Relaxed structures from a DFT study of pyridine adsorbed on Si(100)-(2×1), with one H on each dimer atom

They can include metastable forms and reference structures, such as a clean host or a free molecule. Learned potentials proposed many of the starting structures, and made any amorphous part.

A slab (C5H29NSi56), relaxed in r2SCAN+rVV10 with the first 32 atoms held:
91
Lattice="10.8715 0 0 0 10.8715 0 0 0 31" pbc="T T F"
H 0.806 0.806 5.006
H 6.239 0.804 5
H 1.912 1.912 5.006
H 7.35 1.914 5
H 3.524 3.524 5.006
H 8.957 3.522 5
H 4.63 4.63 5.006
H 10.068 4.632 5
H 0.804 6.239 5
H 6.242 6.242 5.006
H 7.348 7.348 5.006
H 1.914 7.35 5
H 3.522 8.957 5
H 8.959 8.959 5.006
H 4.632 10.068 5
H 10.066 10.066 5.006
Si 0 0 5.928
Si 5.436 0 5.928
Si 2.718 2.718 5.928
Si 8.154 2.718 5.928
Si 0 5.436 5.928
Si 5.436 5.436 5.928
Si 2.718 8.154 5.928
Si 8.154 8.154 5.928
Si 4.077 1.359 7.287
Si 9.513 1.359 7.287
Si 1.359 4.077 7.287
Si 6.795 4.077 7.287
Si 4.077 6.795 7.287
Si 9.513 6.795 7.287
Si 1.359 9.513 7.287
Si 6.795 9.513 7.287
Si 8.128 0.024 8.642
Si 5.457 2.695 8.645
Si 10.852 2.741 8.644
Si 8.18 5.412 8.643
Si 2.695 5.455 8.644
Si 0.024 8.128 8.643
Si 5.413 8.18 8.642
Si 2.742 10.851 8.645
Si 1.364 1.362 9.923
Si 4.074 4.072 9.923
Si 6.796 6.797 9.911
Si 9.511 9.511 9.911
Si 6.792 1.358 10.085
Si 9.518 4.076 10.084
Si 1.36 6.79 10.084
Si 4.078 9.516 10.085
Si 5.438 5.44 11.223
Si 8.155 8.153 11.229
Si 10.868 10.87 11.223
Si 2.721 2.715 11.255
Si 5.433 0.004 11.493
Si 8.156 2.718 11.478
Si 0.007 5.43 11.493
Si 2.719 8.152 11.478
Si 9.592 1.283 12.716
Si 6.718 4.154 12.708
Si 4.153 6.716 12.716
Si 9.437 6.87 12.723
Si 6.873 9.435 12.722
Si 1.282 9.59 12.708
Si 4.003 1.433 12.756
Si 1.439 3.997 12.752
Si 7.645 5.939 13.933
Si 5.943 7.643 13.935
Si 10.368 8.663 13.933
Si 8.664 10.365 13.935
Si 2.199 0.492 13.952
Si 0.503 2.196 13.956
Si 4.944 3.237 13.952
Si 3.24 4.933 13.956
H 2.547 0.036 15.327
H 0.075 2.556 15.339
H 5.399 2.889 15.328
H 2.88 5.361 15.339
H 8.019 5.558 15.33
H 5.565 8.019 15.332
H 10.749 8.289 15.33
H 8.289 10.742 15.332
H 4.286 1.148 16.669
N 2.831 2.602 16.677
H 1.385 4.048 16.899
C 3.665 1.772 17.305
C 2.055 3.38 17.432
C 3.761 1.681 18.686
C 2.076 3.365 18.821
H 4.458 0.987 19.138
H 1.422 4.021 19.382
C 2.948 2.496 19.461
H 2.994 2.455 20.543

A slab (C5H29NSi56), relaxed in r2SCAN+rVV10 with the first 32 atoms held:
91
Lattice="10.8715 0 0 0 10.8715 0 0 0 31" pbc="T T F"
H 0.806 0.806 5.006
H 6.239 0.804 5
H 1.912 1.912 5.006
H 7.35 1.914 5
H 3.524 3.524 5.006
H 8.957 3.522 5
H 4.63 4.63 5.006
H 10.068 4.632 5
H 0.804 6.239 5
H 6.242 6.242 5.006
H 7.348 7.348 5.006
H 1.914 7.35 5
H 3.522 8.957 5
H 8.959 8.959 5.006
H 4.632 10.068 5
H 10.066 10.066 5.006
Si 0 0 5.928
Si 5.436 0 5.928
Si 2.718 2.718 5.928
Si 8.154 2.718 5.928
Si 0 5.436 5.928
Si 5.436 5.436 5.928
Si 2.718 8.154 5.928
Si 8.154 8.154 5.928
Si 4.077 1.359 7.287
Si 9.513 1.359 7.287
Si 1.359 4.077 7.287
Si 6.795 4.077 7.287
Si 4.077 6.795 7.287
Si 9.513 6.795 7.287
Si 1.359 9.513 7.287
Si 6.795 9.513 7.287
Si 8.13 0.026 8.643
Si 5.459 2.697 8.645
Si 10.846 2.742 8.643
Si 8.175 5.413 8.645
Si 2.698 5.459 8.644
Si 0.027 8.13 8.643
Si 5.413 8.174 8.644
Si 2.742 10.846 8.643
Si 1.358 1.358 9.911
Si 4.081 4.08 9.923
Si 6.792 6.791 9.923
Si 9.515 9.515 9.911
Si 6.795 1.363 10.085
Si 9.51 4.077 10.085
Si 1.364 6.795 10.085
Si 4.077 9.508 10.085
Si 0.001 -0.001 11.229
Si 2.715 2.716 11.223
Si 8.156 8.157 11.223
Si 5.437 5.434 11.254
Si 5.436 -0.001 11.478
Si 8.15 2.722 11.493
Si 0.002 5.436 11.478
Si 2.724 8.148 11.493
Si 9.59 1.282 12.723
Si 4.001 1.437 12.711
Si 1.438 4.001 12.715
Si 9.436 6.872 12.71
Si 6.872 9.434 12.714
Si 1.283 9.589 12.723
Si 6.719 4.152 12.754
Si 4.156 6.716 12.753
Si 2.214 0.509 13.934
Si 0.511 2.212 13.935
Si 10.363 8.658 13.934
Si 8.66 10.361 13.935
Si 4.917 3.213 13.954
Si 3.219 4.915 13.956
Si 7.659 5.955 13.953
Si 5.957 7.654 13.954
H 2.594 0.135 15.33
H 0.135 2.59 15.332
H 5.27 2.764 15.331
H 2.784 5.273 15.336
H 8.107 5.603 15.33
H 5.601 8.088 15.335
H 10.737 8.278 15.33
H 8.281 10.736 15.332
H 6.943 3.92 16.733
N 5.488 5.374 16.675
H 4.042 6.828 16.834
C 6.318 4.568 17.34
C 4.708 6.181 17.396
C 6.405 4.531 18.725
C 4.721 6.22 18.784
H 7.099 3.855 19.208
H 4.063 6.898 19.314
C 5.589 5.376 19.463
H 5.629 5.376 20.546

A slab (C5H29NSi56), relaxed in r2SCAN+rVV10 with the first 32 atoms held:
91
Lattice="10.8715 0 0 0 10.8715 0 0 0 31" pbc="T T F"
H 0.806 0.806 5.006
H 6.239 0.804 5
H 1.912 1.912 5.006
H 7.35 1.914 5
H 3.524 3.524 5.006
H 8.957 3.522 5
H 4.63 4.63 5.006
H 10.068 4.632 5
H 0.804 6.239 5
H 6.242 6.242 5.006
H 7.348 7.348 5.006
H 1.914 7.35 5
H 3.522 8.957 5
H 8.959 8.959 5.006
H 4.632 10.068 5
H 10.066 10.066 5.006
Si 0 0 5.928
Si 5.436 0 5.928
Si 2.718 2.718 5.928
Si 8.154 2.718 5.928
Si 0 5.436 5.928
Si 5.436 5.436 5.928
Si 2.718 8.154 5.928
Si 8.154 8.154 5.928
Si 4.077 1.359 7.287
Si 9.513 1.359 7.287
Si 1.359 4.077 7.287
Si 6.795 4.077 7.287
Si 4.077 6.795 7.287
Si 9.513 6.795 7.287
Si 1.359 9.513 7.287
Si 6.795 9.513 7.287
Si 8.132 0.024 8.644
Si 5.459 2.696 8.644
Si 10.849 2.741 8.644
Si 8.177 5.413 8.643
Si 2.695 5.46 8.644
Si 0.026 8.13 8.643
Si 5.411 8.178 8.643
Si 2.74 10.849 8.643
Si 1.359 1.358 9.919
Si 4.078 4.079 9.92
Si 6.793 6.795 9.914
Si 9.518 9.515 9.916
Si 6.795 1.36 10.083
Si 9.514 4.079 10.083
Si 1.362 6.796 10.086
Si 4.073 9.512 10.085
Si 2.718 2.718 11.233
Si 5.435 5.44 11.236
Si 8.157 8.153 11.222
Si 0.005 10.87 11.239
Si 5.432 0.002 11.48
Si 8.156 2.719 11.482
Si 0.003 5.437 11.484
Si 2.716 8.156 11.494
Si 9.591 1.286 12.724
Si 3.998 1.434 12.727
Si 1.439 4.002 12.725
Si 6.719 4.152 12.723
Si 4.154 6.722 12.734
Si 9.439 6.877 12.718
Si 6.874 9.44 12.707
Si 1.278 9.586 12.742
Si 0.509 2.213 13.945
Si 4.929 3.225 13.941
Si 3.228 4.928 13.946
Si 7.654 5.942 13.933
Si 5.96 7.649 13.929
Si 8.654 10.369 13.933
Si 2.211 0.507 13.953
Si 10.35 8.664 13.95
H 2.592 0.141 15.35
H 0.13 2.595 15.339
H 5.308 2.848 15.337
H 2.85 5.29 15.341
H 8.029 5.573 15.332
H 5.625 8.041 15.328
H 10.697 8.297 15.349
H 8.264 10.745 15.325
H 3.738 8.839 16.595
N 1.966 7.82 16.808
C 3.276 7.951 17.016
H 0.305 6.648 17.124
C 1.371 6.74 17.316
C 4.038 7.029 17.723
H 5.103 7.185 17.849
C 2.039 5.766 18.047
C 3.404 5.914 18.253
H 1.502 4.91 18.434
H 3.964 5.171 18.809

A slab (C5H29NSi56), relaxed in r2SCAN+rVV10 with the first 32 atoms held:
91
Lattice="10.8715 0 0 0 10.8715 0 0 0 31" pbc="T T F"
H 0.806 0.806 5.006
H 6.239 0.804 5
H 1.912 1.912 5.006
H 7.35 1.914 5
H 3.524 3.524 5.006
H 8.957 3.522 5
H 4.63 4.63 5.006
H 10.068 4.632 5
H 0.804 6.239 5
H 6.242 6.242 5.006
H 7.348 7.348 5.006
H 1.914 7.35 5
H 3.522 8.957 5
H 8.959 8.959 5.006
H 4.632 10.068 5
H 10.066 10.066 5.006
Si 0 0 5.928
Si 5.436 0 5.928
Si 2.718 2.718 5.928
Si 8.154 2.718 5.928
Si 0 5.436 5.928
Si 5.436 5.436 5.928
Si 2.718 8.154 5.928
Si 8.154 8.154 5.928
Si 4.077 1.359 7.287
Si 9.513 1.359 7.287
Si 1.359 4.077 7.287
Si 6.795 4.077 7.287
Si 4.077 6.795 7.287
Si 9.513 6.795 7.287
Si 1.359 9.513 7.287
Si 6.795 9.513 7.287
Si 8.13 0.024 8.644
Si 5.459 2.696 8.644
Si 10.848 2.742 8.643
Si 8.177 5.413 8.643
Si 2.694 5.46 8.645
Si 0.023 8.132 8.645
Si 5.412 8.177 8.643
Si 2.741 10.848 8.643
Si 1.358 1.359 9.916
Si 4.077 4.078 9.919
Si 6.795 6.796 9.916
Si 9.512 9.513 9.919
Si 6.795 1.361 10.085
Si 9.514 4.08 10.084
Si 1.358 6.796 10.086
Si 4.074 9.512 10.084
Si 0 0.003 11.234
Si 2.716 2.718 11.231
Si 5.436 5.439 11.233
Si 8.153 8.152 11.234
Si 5.434 -0.001 11.482
Si 8.155 2.722 11.484
Si 10.869 5.439 11.488
Si 2.716 8.156 11.488
Si 9.588 1.287 12.724
Si 4.001 1.436 12.722
Si 1.435 4.002 12.723
Si 6.721 4.157 12.725
Si 4.153 6.719 12.726
Si 9.437 6.877 12.732
Si 6.869 9.438 12.723
Si 1.277 9.59 12.729
Si 2.21 0.51 13.941
Si 0.508 2.214 13.944
Si 4.931 3.225 13.938
Si 3.228 4.924 13.938
Si 7.648 5.945 13.948
Si 5.944 7.647 13.943
Si 8.657 10.37 13.939
Si 10.357 8.669 13.953
H 2.589 0.134 15.338
H 0.133 2.59 15.341
H 5.305 2.848 15.335
H 2.859 5.285 15.333
H 8.021 5.567 15.345
H 5.565 8.028 15.338
H 10.717 8.291 15.348
H 8.274 10.752 15.332
H 1.934 8.342 16.654
N 0.975 6.561 17.025
C 2.045 7.354 17.094
H 0.203 4.709 17.477
C 1.085 5.339 17.548
C 3.247 6.975 17.679
H 4.083 7.664 17.703
C 2.243 4.862 18.151
C 3.347 5.7 18.218
H 2.273 3.858 18.554
H 4.269 5.365 18.677

A slab (C5H29NSi56), relaxed in r2SCAN+rVV10 with the first 32 atoms held:
91
Lattice="10.8715 0 0 0 10.8715 0 0 0 31" pbc="T T F"
H 0.806 0.806 5.006
H 6.239 0.804 5
H 1.912 1.912 5.006
H 7.35 1.914 5
H 3.524 3.524 5.006
H 8.957 3.522 5
H 4.63 4.63 5.006
H 10.068 4.632 5
H 0.804 6.239 5
H 6.242 6.242 5.006
H 7.348 7.348 5.006
H 1.914 7.35 5
H 3.522 8.957 5
H 8.959 8.959 5.006
H 4.632 10.068 5
H 10.066 10.066 5.006
Si 0 0 5.928
Si 5.436 0 5.928
Si 2.718 2.718 5.928
Si 8.154 2.718 5.928
Si 0 5.436 5.928
Si 5.436 5.436 5.928
Si 2.718 8.154 5.928
Si 8.154 8.154 5.928
Si 4.077 1.359 7.287
Si 9.513 1.359 7.287
Si 1.359 4.077 7.287
Si 6.795 4.077 7.287
Si 4.077 6.795 7.287
Si 9.513 6.795 7.287
Si 1.359 9.513 7.287
Si 6.795 9.513 7.287
Si 8.129 0.025 8.639
Si 5.459 2.693 8.645
Si 10.87 2.731 8.642
Si 8.153 5.423 8.638
Si 2.697 5.459 8.645
Si 0.026 8.131 8.64
Si 5.414 8.168 8.65
Si 2.739 10.857 8.651
Si 4.082 4.078 9.921
Si 9.514 9.517 9.906
Si 1.389 1.378 9.959
Si 9.506 4.075 10.024
Si 6.767 6.776 9.956
Si 6.79 1.353 10.083
Si 1.367 6.801 10.08
Si 4.074 9.508 10.076
Si 8.141 8.167 11.22
Si 0.011 10.864 11.229
Si 2.748 2.765 11.294
Si 5.408 5.398 11.298
Si 8.186 2.716 11.436
Si 10.829 5.439 11.415
Si 2.738 8.148 11.494
Si 5.425 10.86 11.484
Si 9.579 1.268 12.702
Si 1.361 4.052 12.687
Si 6.782 4.123 12.714
Si 9.441 6.885 12.681
Si 6.859 9.424 12.732
Si 1.29 9.583 12.725
Si 4.014 1.426 12.766
Si 4.135 6.7 12.783
Si 0.477 2.224 13.91
Si 7.689 5.946 13.923
Si 10.365 8.654 13.928
Si 8.66 10.353 13.933
Si 2.184 0.514 13.95
Si 5.957 7.626 13.97
Si 5.503 2.695 14.085
Si 2.715 5.342 14.1
H 6.475 1.76 14.726
H 1.823 6.277 14.854
H 2.784 3.093 15.071
H 0.1 2.592 15.31
H 8.162 5.605 15.296
H 10.724 8.264 15.324
H 8.303 10.733 15.332
H 2.531 0.16 15.359
N 4.764 3.613 15.396
C 3.344 3.976 15.402
H 5.619 8.008 15.372
H 6.653 4.162 16.091
C 5.592 4.297 16.259
C 2.878 4.371 16.764
H 1.825 4.245 16.988
C 5.133 5.017 17.309
C 3.732 4.935 17.632
H 5.836 5.513 17.963
H 3.387 5.275 18.601
